Relaxed structures from a DFT study of a Si vacancy near the interface of SiO2 on Si(001) under 1.5% biaxial compression

They can include metastable forms and reference structures, such as a clean host or a free molecule. Learned potentials proposed many of the starting structures, and made any amorphous part.

A periodic cell (H6O69Si132, charge +2, net moment 2 μB), relaxed in HSE06:
207
Lattice="10.7253 0 0 0 10.7253 0 0.5164 0.1638 30.357" pbc="T T T"
O 2.792 8.022 0.186
O 8.21 2.623 0.279
Si 4.352 4.026 0.607
Si 1.639 6.943 0.619
Si 3.905 9.142 0.632
Si 1.266 1.237 0.703
Si 7.147 1.486 0.786
Si 9.328 3.69 0.829
Si 7.343 7.207 0.794
Si 9.001 8.925 0.759
Si 2.792 5.279 1.898
Si 8.218 5.391 2.017
Si 0.095 8.046 2.013
Si 5.506 8.036 1.994
Si 2.79 10.719 1.99
Si 5.585 2.687 2.082
Si 0.065 2.535 2.213
Si 8.185 10.631 2.16
Si 4.17 6.605 3.312
Si 4.169 1.313 3.367
Si 1.487 3.974 3.375
Si 6.893 4.043 3.43
Si 9.585 6.643 3.432
Si 1.456 9.378 3.38
Si 6.749 9.361 3.472
Si 9.501 1.206 3.562
Si 2.822 7.976 4.709
Si 2.823 2.635 4.767
Si 8.172 2.645 4.835
Si 0.178 5.298 4.808
Si 5.491 5.324 4.795
Si 8.167 7.984 4.773
Si 5.452 10.714 4.833
Si 0.16 10.625 4.886
Si 1.516 6.655 6.147
Si 4.126 9.311 6.144
Si 1.497 1.292 6.179
Si 6.825 1.305 6.189
Si 4.165 3.957 6.156
Si 9.55 3.959 6.177
Si 6.842 6.649 6.168
Si 9.505 9.29 6.19
Si 2.844 5.313 7.539
Si 8.189 5.292 7.54
Si 0.145 7.955 7.542
Si 5.484 7.987 7.535
Si 8.175 10.668 7.549
Si 0.145 2.615 7.565
Si 5.486 2.621 7.566
Si 2.808 10.643 7.551
Si 4.161 1.243 8.918
Si 9.517 1.273 8.936
Si 1.503 3.963 8.901
Si 6.84 3.959 8.916
Si 4.174 6.64 8.943
Si 9.541 6.617 8.915
Si 1.47 9.297 8.926
Si 6.831 9.318 8.905
Si 2.848 2.624 10.267
Si 8.147 2.606 10.304
Si 5.538 5.306 10.315
Si 10.895 5.287 10.287
Si 2.804 7.959 10.326
Si 8.174 7.958 10.256
Si 5.476 10.613 10.304
Si 10.861 10.638 10.296
Si 1.523 1.266 11.611
Si 9.515 3.972 11.623
Si 9.492 9.284 11.635
Si 6.777 1.258 11.666
Si 4.183 3.956 11.662
Si 1.493 6.593 11.721
Si 6.887 6.639 11.699
Si 4.179 9.247 11.719
Si 10.859 2.595 12.911
Si 10.794 7.925 13.024
Si 8.087 10.578 12.978
Si 2.858 10.678 13.022
Si 5.483 2.635 13.081
Si 2.895 5.266 13.097
Si 8.249 5.318 13.075
Si 5.507 7.875 13.13
Si 9.465 1.247 14.187
Si 1.458 3.9 14.318
Si 1.466 9.287 14.269
Si 6.898 3.961 14.377
Si 4.21 1.24 14.496
Si 6.799 9.285 14.461
Si 4.274 6.482 14.606
Si 9.546 6.635 14.554
Si 10.803 10.643 15.529
Si 2.487 2.299 15.69
Si 8.287 2.603 15.668
Si 2.835 8.054 15.66
Si 0.325 5.297 15.797
Si 8.112 7.983 15.893
Si 5.549 10.674 15.895
O 1.145 1.143 16.178
Si 4.904 5.653 16.878
Si 9.9 3.685 16.977
Si 7.195 1.145 17.115
Si 1.94 6.481 17.087
Si 3.92 9.507 17.106
Si 9.332 9.608 17.093
O 2.373 2.734 17.304
O 5.43 4.189 17.422
Si 0.826 2.183 17.544
O 3.366 5.748 17.494
Si 6.697 7.106 17.614
H 2.945 10.494 17.648
O 8.297 10.761 17.638
H 9.405 4.066 18.303
O 10.06 8.88 18.347
O 6.672 2.063 18.358
O 1.193 6.978 18.438
Si 6.182 3.561 18.741
Si 5.28 8.559 18.71
O 0.405 1.264 18.776
O 9.45 6.403 19.132
Si 10.588 7.56 19.144
O 7.439 4.5 19.173
Si 7.873 6.06 19.403
O 5.897 9.856 19.488
O 4.688 7.545 19.856
O 5.206 3.47 20.007
Si 10.689 1.323 20.359
O 10.993 8.056 20.618
O 4.52 1.022 20.737
O 9.097 1.227 20.669
O 0.456 2.759 20.864
Si 5.476 10.475 20.93
O 7.651 6.418 20.968
O 0.647 10.722 20.981
Si 4.491 2.582 21.156
O 2.978 3.061 21.238
Si 4.476 7.744 21.46
Si 10.718 9.346 21.553
O 9.106 9.54 21.621
O 6.827 0.21 21.655
O 1.391 5.083 21.742
Si 8.415 0.268 21.804
Si 1.54 3.46 21.834
O 2.979 7.275 21.805
O 4.702 9.322 21.764
O 5.514 6.87 22.329
Si 6.994 6.229 22.44
O 5.228 2.736 22.578
Si 2.247 6.114 22.65
O 6.95 4.666 22.844
O 0.621 9.128 22.999
O 8.726 0.777 23.298
O 1.246 2.872 23.3
O 3.376 5.211 23.371
Si 6.142 3.518 23.649
O 7.809 7.001 23.6
O 1.359 6.767 23.817
H 1.724 3.196 24.067
Si 0.692 8.16 24.276
O 7.101 2.48 24.413
Si 7.966 1.146 24.672
O 5.242 4.2 24.809
O 9.968 7.813 24.834
Si 3.85 4.999 24.892
Si 8.523 7.178 25.038
O 7.014 10.644 25.169
O 1.527 8.917 25.404
O 2.688 4.084 25.566
O 4.024 6.41 25.637
O 9.113 1.428 25.769
O 8.628 5.74 25.793
O 7.752 8.219 25.999
O 5.256 8.741 26.041
Si 6.718 9.432 26.206
O 0.714 2.598 26.446
H 2.963 10.622 26.562
Si 4.415 7.531 26.73
Si 2.156 9.423 26.796
Si 9.94 2.178 26.916
Si 1.986 3.48 26.885
O 9.176 3.557 27.29
Si 8.827 5.136 27.278
O 3.088 8.204 27.356
O 3.045 2.537 27.653
O 5.183 4.102 27.726
O 6.831 10.028 27.715
O 1.598 4.698 27.865
O 5.263 6.772 27.89
O 0.986 9.77 27.86
O 10.022 5.959 28.026
O 5.311 1.412 28.076
O 7.472 5.337 28.12
O 10.086 1.144 28.164
Si 4.485 2.767 28.325
Si 5.902 5.389 28.417
Si 6.071 0.193 28.814
Si 0.57 5.422 28.864
Si 10.785 10.594 28.881
O 1.37 6.586 29.646
O 9.711 9.571 29.552
O 5.029 9.991 29.643
H 7.58 7.126 29.724
O 7.117 0.849 29.849
O 4.342 3.047 29.92
O 10.752 4.347 29.939
O 5.678 5.275 30.034
H 2.338 2.377 30.128
O 0.904 0.351 30.175

A periodic cell (H12O138Si265, charge +2), relaxed in HSE06:
415
Lattice="10.7253 10.7253 0 -10.7253 10.7253 0 0.5164 0.1638 30.357" pbc="T T T"
O -7.941 8.044 0.178
O 2.787 8.052 0.163
O -2.524 2.655 0.271
O -2.527 13.376 0.258
Si 1.639 6.974 0.626
Si -6.83 9.16 0.646
Si 3.897 9.169 0.631
Si -6.371 14.764 0.622
Si 4.357 14.765 0.628
Si 1.633 17.688 0.624
Si 1.266 1.272 0.746
Si 1.27 11.999 0.709
Si -1.408 3.715 0.842
Si -3.378 7.243 0.805
Si -1.708 8.957 0.771
Si -3.577 12.236 0.801
Si 7.146 12.237 0.797
Si -1.414 14.44 0.829
Si -3.391 17.96 0.811
Si -1.729 19.673 0.791
Si 2.789 5.307 1.875
Si 2.787 16.027 1.878
Si -2.51 5.42 2.015
Si -5.223 8.063 1.993
Si 0.102 8.074 2.008
Si 5.495 8.072 1.988
Si -7.932 10.742 1.997
Si 2.791 10.75 1.981
Si -2.514 16.139 2.013
Si 0.094 18.79 2.004
Si -2.534 10.662 2.149
Si -5.133 13.437 2.08
Si 5.591 13.434 2.081
Si 0.054 2.576 2.225
Si 8.18 10.664 2.154
Si 0.047 13.287 2.202
Si 4.161 6.638 3.303
Si 4.163 17.352 3.308
Si 1.484 4.016 3.372
Si -3.839 4.076 3.437
Si -1.141 6.675 3.427
Si -9.281 9.404 3.384
Si 1.453 9.416 3.383
Si -6.557 12.073 3.367
Si 4.165 12.07 3.365
Si 1.479 14.724 3.361
Si -3.839 14.803 3.439
Si -1.145 17.394 3.426
Si -3.978 9.398 3.463
Si 6.737 9.401 3.466
Si -1.225 11.959 3.571
Si 9.494 11.958 3.571
Si 2.819 8.012 4.69
Si 2.815 18.729 4.688
Si -2.559 2.676 4.82
Si 0.174 5.336 4.8
Si -5.245 5.353 4.784
Si -2.559 8.021 4.756
Si -5.273 10.749 4.82
Si 5.445 10.749 4.826
Si -7.904 13.4 4.753
Si -2.553 13.404 4.819
Si 2.818 13.394 4.753
Si -5.242 16.095 4.775
Si 0.174 16.051 4.792
Si -2.564 18.746 4.75
Si 0.164 10.665 4.876
Si 0.152 21.382 4.872
Si 1.511 6.698 6.136
Si -6.608 9.346 6.122
Si 4.117 9.348 6.136
Si -6.567 14.738 6.14
Si 1.508 17.412 6.134
Si -1.183 3.992 6.162
Si -3.889 6.687 6.151
Si -1.219 9.328 6.178
Si -9.239 12.056 6.157
Si -3.904 12.073 6.176
Si 1.499 12.054 6.176
Si 6.814 12.072 6.183
Si -1.177 14.717 6.167
Si 4.153 14.716 6.152
Si -3.893 17.423 6.154
Si -1.235 20.052 6.18
Si 0.135 2.647 7.542
Si -2.542 5.328 7.516
Si 2.831 5.354 7.526
Si -5.25 8.027 7.509
Si 0.146 8 7.528
Si 5.483 8.038 7.526
Si -7.931 10.685 7.513
Si -2.549 10.71 7.524
Si 2.808 10.685 7.544
Si 8.163 10.707 7.535
Si -5.238 13.407 7.531
Si -2.541 16.061 7.511
Si 2.831 16.075 7.528
Si 0.131 18.715 7.516
Si 0.148 13.382 7.553
Si 5.476 13.384 7.556
Si 1.483 3.998 8.882
Si -1.184 6.652 8.885
Si 4.163 6.69 8.921
Si 1.469 9.342 8.919
Si -3.897 9.36 8.873
Si 6.811 9.381 8.912
Si -6.587 12.044 8.854
Si -1.201 12.033 8.918
Si 4.154 12.014 8.919
Si 9.504 12.039 8.92
Si -3.876 14.728 8.898
Si 1.497 14.726 8.906
Si 6.833 14.728 8.899
Si -1.201 17.383 8.896
Si 4.165 17.41 8.921
Si 1.45 20.07 8.888
Si -2.548 7.998 10.217
Si -5.265 10.706 10.212
Si -7.905 13.375 10.244
Si -2.562 18.732 10.237
Si 0.154 5.317 10.268
Si 2.814 8.013 10.319
Si 0.143 10.691 10.291
Si 5.469 10.686 10.331
Si -2.554 13.384 10.292
Si 2.85 13.395 10.275
Si 8.14 13.376 10.289
Si -5.203 16.063 10.278
Si 0.151 16.062 10.275
Si 5.529 16.076 10.29
Si 2.783 18.74 10.28
Si 0.118 21.398 10.273
Si -1.231 4.016 11.617
Si -1.223 9.312 11.599
Si 9.47 9.335 11.626
Si -6.578 9.379 11.605
Si -9.235 12.024 11.604
Si -3.931 12.009 11.605
Si 1.527 12.036 11.623
Si -6.562 14.715 11.62
Si 1.507 6.613 11.676
Si -3.839 6.687 11.656
Si 4.156 9.323 11.737
Si 6.769 12.074 11.694
Si -1.164 14.699 11.65
Si 4.192 14.737 11.662
Si -3.88 17.411 11.653
Si 1.469 17.384 11.687
Si 0.105 2.625 12.906
Si -5.214 8.061 12.949
Si -2.628 10.623 12.933
Si 0.097 7.946 12.968
Si 8.071 10.631 12.976
Si -7.913 10.694 13.01
Si -5.31 13.337 13.032
Si 0.212 13.379 12.997
Si -2.5 16.112 13.028
Si 2.878 16.072 13.047
Si 0.034 18.69 13.012
Si 2.889 5.284 13.08
Si -2.491 5.362 13.066
Si 5.497 7.928 13.113
Si 2.848 10.756 13.071
Si 5.487 13.454 13.136
Si -1.228 11.968 14.149
Si 1.45 9.303 14.239
Si 9.438 12.018 14.208
Si -3.641 14.465 14.153
Si 1.458 3.91 14.305
Si 1.434 20.021 14.287
Si -3.91 9.322 14.407
Si 1.559 14.702 14.405
Si 4.24 17.483 14.367
Si -1.144 6.668 14.496
Si 6.769 9.344 14.456
Si -6.541 11.953 14.495
Si 4.146 12.11 14.536
Si 6.879 14.83 14.486
Si -1.247 17.408 14.537
Si 4.281 6.506 14.567
Si 0.031 10.582 15.55
Si 10.776 10.665 15.53
Si 2.832 8.074 15.632
Si 2.478 2.311 15.693
Si -2.415 13.291 15.693
Si 8.266 13.373 15.691
Si 0.221 16.047 15.749
Si 2.794 18.767 15.679
Si 0.32 5.305 15.77
Si -5.009 5.668 15.842
Si -2.548 8.036 15.822
Si 8.06 8.025 15.896
Si -5.191 10.649 15.868
Si 5.501 10.747 15.86
Si 3.016 13.633 15.952
O 1.146 1.144 16.184
O 1.036 11.656 16.254
Si 4.901 5.683 16.858
Si -0.811 3.695 16.977
Si 1.936 6.487 17.041
Si -0.775 14.36 16.954
Si -6.79 9.46 17.097
Si 3.898 9.549 17.077
Si -1.413 9.594 17.077
Si 9.298 9.631 17.1
Si -3.561 11.832 17.098
Si 7.157 11.891 17.108
Si 4.189 15.27 17.073
Si 1.775 17.201 17.069
O 2.376 2.727 17.314
Si 0.804 12.733 17.444
O -5.27 14.932 17.357
Si 0.825 2.18 17.548
O 3.357 5.739 17.451
Si -3.88 7.014 17.465
O 2.325 13.299 17.457
Si 6.657 7.153 17.645
H 2.898 10.496 17.632
O -2.465 10.736 17.637
O 8.257 10.781 17.61
O 2.989 16.257 17.601
H -7.703 10.446 17.742
H -1.259 4.082 18.315
O -0.739 8.817 18.341
O -4.069 12.789 18.318
H -1.313 14.728 18.271
O 1.188 6.978 18.395
O 6.665 12.718 18.411
O 4.95 14.706 18.387
O 1.105 17.856 18.39
O -0.791 19.672 18.428
Si -5.402 8.41 18.609
Si 5.194 8.589 18.721
O 0.259 11.961 18.745
Si -4.555 14.29 18.694
O 0.387 1.25 18.77
Si -0.143 7.524 19.126
Si 6.225 14.086 19.143
O -3.304 15.225 19.149
O -1.308 17.141 19.116
O -3.254 4.4 19.195
O -1.239 6.327 19.173
Si -0.215 18.339 19.163
Si -2.819 5.961 19.381
O -4.765 9.718 19.385
Si -2.877 16.784 19.399
O 5.744 9.869 19.576
O -5.984 7.431 19.789
O 4.571 7.532 19.815
O -5.556 14.19 19.942
Si 0.013 12.027 20.345
Si -0.055 1.269 20.353
O 0.29 8.022 20.592
O -6.131 11.699 20.594
O 5.773 13.76 20.635
O 9.082 11.87 20.67
O 0.207 18.767 20.654
Si -5.197 10.405 20.8
O -1.561 11.994 20.754
O 0.654 13.409 20.832
O 0.426 2.693 20.893
O -3.101 6.324 20.941
O 0.693 10.68 20.935
O -10.065 10.685 20.971
O -3.066 17.117 20.978
Si 5.447 10.337 21.102
Si -6.227 13.243 21.076
O 2.969 2.952 21.188
O 4.423 11.569 21.177
O 3.198 13.85 21.259
Si 4.42 7.59 21.434
Si -6.226 7.692 21.382
Si 0.029 9.319 21.517
O -3.859 10.877 21.544
Si 4.597 13.133 21.54
O -6.013 9.281 21.637
O -1.582 9.521 21.578
Si 0.033 20.056 21.615
O 1.365 4.985 21.74
O 6.845 10.804 21.723
O 3.006 17.948 21.749
Si 1.551 3.367 21.832
O 2.907 7.194 21.794
O 9.163 9.544 21.817
Si -2.283 10.965 21.791
Si 1.705 14.123 21.821
O 1.477 15.737 21.767
O 4.788 9.096 21.898
Si 8.421 10.98 21.876
O 5.407 6.569 22.188
O -5.201 6.858 22.298
Si -3.752 6.158 22.424
Si -3.787 16.838 22.408
O -5.494 13.394 22.503
Si 2.318 16.799 22.65
Si 2.177 6.044 22.654
O -3.718 15.272 22.794
O -3.865 4.604 22.866
O 0.647 9.103 22.971
O 0.767 19.836 23.015
O 5.098 13.328 23.059
O 1.31 2.77 23.304
O -2.032 11.414 23.312
O 8.68 11.645 23.315
O 1.44 13.482 23.272
O 3.304 5.159 23.389
O 3.467 15.953 23.41
O -2.921 6.93 23.575
Si -4.591 14.166 23.596
O -3.156 17.674 23.634
O 1.261 6.71 23.791
O 1.418 17.45 23.807
Si 6.138 14.27 23.865
H 1.772 3.122 24.069
H 1.866 13.844 24.054
Si 0.671 18.803 24.249
Si 0.657 8.136 24.251
O -3.663 13.13 24.393
O -0.847 18.416 24.523
O 7.175 13.315 24.637
Si -2.766 11.826 24.683
Si 7.989 11.927 24.748
O -5.49 14.888 24.731
O -0.815 7.863 24.791
Si 3.855 4.972 24.886
Si -2.226 7.156 25.018
O 5.317 15.099 24.983
Si 3.862 15.787 24.962
Si -2.274 17.881 24.977
O -3.707 10.611 25.208
O 7.024 10.686 25.183
O 1.509 8.851 25.392
O 1.314 19.473 25.54
O 2.715 4.073 25.607
O 4.072 6.397 25.594
O 2.714 14.817 25.58
O -1.601 12.161 25.743
O 3.919 17.212 25.689
O -2.064 5.728 25.774
O 9.179 12.108 25.816
O -2.134 16.477 25.784
O -3.03 8.163 25.987
O 7.832 8.279 25.958
O 5.311 8.72 26.017
O -5.5 8.768 26.09
Si -4.018 9.408 26.247
Si 6.751 9.452 26.206
H -7.898 10.585 26.361
O 0.728 13.335 26.429
O 0.723 2.618 26.49
H 2.95 10.597 26.479
Si 4.45 7.519 26.7
Si -6.352 7.575 26.791
Si -8.658 9.412 26.8
Si 2.157 9.399 26.762
Si 2.005 3.486 26.93
Si -0.772 12.908 26.897
Si 1.996 14.212 26.896
Si -0.771 2.191 26.966
O -1.571 3.561 27.289
Si -1.898 5.146 27.276
O 3.118 8.197 27.309
O -1.542 14.288 27.254
Si -1.895 15.868 27.266
O -7.663 8.277 27.414
O -3.873 10.005 27.749
O 6.839 10.037 27.717
O -7.667 13.253 27.681
O 3.051 13.266 27.663
O -5.524 14.815 27.719
O 5.176 14.844 27.747
O 1.004 9.767 27.836
O 1.622 4.714 27.897
O -5.497 6.785 27.919
O 5.285 6.757 27.861
O 1.602 15.428 27.871
O 0.983 20.576 27.906
O -0.692 5.959 28.011
O -0.687 16.694 27.982
O -3.265 5.379 28.088
O -0.623 11.865 28.131
O -5.395 12.129 28.068
O 5.321 12.152 28.066
O -3.238 16.055 28.127
O 10.084 11.922 28.238
Si -6.218 13.482 28.34
Si 4.491 13.5 28.343
Si -4.811 16.105 28.419
Si 5.897 16.132 28.433
Si -4.643 10.916 28.835
Si 6.078 10.935 28.82
Si 0.573 5.442 28.88
Si 0.089 10.602 28.869
Si 10.772 10.635 28.946
Si 0.568 16.166 28.862
O 1.358 6.621 29.647
O -0.98 9.591 29.555
O 9.7 9.594 29.575
O -5.701 10.002 29.649
O 5.028 10.009 29.633
O 1.366 17.333 29.636
H -3.142 7.158 29.735
H -3.151 17.881 29.738
O 7.119 11.6 29.848
O 0.019 4.369 29.944
O -3.605 11.587 29.861
O -6.359 13.77 29.927
O 4.358 13.776 29.933
O 0 15.101 29.926
O -5.051 16.006 30.027
O 5.697 16.005 30.046
H 2.332 2.39 30.142
O 0.954 11.114 30.13
O -9.843 11.102 30.244
H 2.335 13.168 30.161
